Relaxed crystal structures

Zr2ZnH2 (I4/mmm), relaxed in r2SCAN:
{"group": "I4/mmm", "cell": {"a": 3.232, "c": 12.336}, "sites": [["Zr", "4e", 0, 0, 0.3593], ["Zn", "2a", 0, 0, 0], ["H", "4d", 0, 0.5, 0.25]]}

SrZn2Si2 (I4/mmm), relaxed in r2SCAN:
{"group": "I4/mmm", "cell": {"a": 4.327, "c": 10.153}, "sites": [["Sr", "2a", 0, 0, 0], ["Zn", "4d", 0, 0.5, 0.25], ["Si", "4e", 0, 0, 0.3821]]}

SrPd2Zn2 (I4/mmm), relaxed in PBEsol:
{"group": "I4/mmm", "cell": {"a": 4.226, "c": 10.877}, "sites": [["Sr", "2a", 0, 0, 0], ["Zn", "4d", 0, 0.5, 0.25], ["Pd", "4e", 0, 0, 0.3778]]}

CaPd2Zn2 (I4/mmm), relaxed in r2SCAN:
{"group": "I4/mmm", "cell": {"a": 4.071, "c": 11.253}, "sites": [["Ca", "2a", 0, 0, 0], ["Zn", "4d", 0, 0.5, 0.25], ["Pd", "4e", 0, 0, 0.3831]]}

SrPt2Zn2 (I4/mmm), relaxed in r2SCAN:
{"group": "I4/mmm", "cell": {"a": 4.229, "c": 11.031}, "sites": [["Sr", "2a", 0, 0, 0], ["Zn", "4d", 0, 0.5, 0.25], ["Pt", "4e", 0, 0, 0.3805]]}

BaPt2Zn2 (I4/mmm), relaxed in PBEsol:
{"group": "I4/mmm", "cell": {"a": 4.319, "c": 10.901}, "sites": [["Ba", "2a", 0, 0, 0], ["Zn", "4d", 0, 0.5, 0.25], ["Pt", "4e", 0, 0, 0.3775]]}

LaPt2Zn2 (I4/mmm), relaxed in PBEsol:
{"group": "I4/mmm", "cell": {"a": 3.984, "c": 11.913}, "sites": [["La", "2a", 0, 0, 0], ["Zn", "4d", 0, 0.5, 0.25], ["Pt", "4e", 0, 0, 0.3868]]}

CaPt2Zn2 (I4/mmm), relaxed in PBEsol:
{"group": "I4/mmm", "cell": {"a": 3.994, "c": 11.438}, "sites": [["Ca", "2a", 0, 0, 0], ["Zn", "4d", 0, 0.5, 0.25], ["Pt", "4e", 0, 0, 0.3873]]}

BaZn2Si2 (I4/mmm), relaxed in PBEsol:
{"group": "I4/mmm", "cell": {"a": 4.44, "c": 9.997}, "sites": [["Ba", "2a", 0, 0, 0], ["Zn", "4d", 0, 0.5, 0.25], ["Si", "4e", 0, 0, 0.3791]]}

CaPd2Zn2 (I4/mmm), relaxed in r2SCAN:
{"group": "I4/mmm", "cell": {"a": 4.21, "c": 10.326}, "sites": [["Ca", "2a", 0, 0, 0], ["Pd", "4d", 0, 0.5, 0.25], ["Zn", "4e", 0, 0, 0.3813]]}
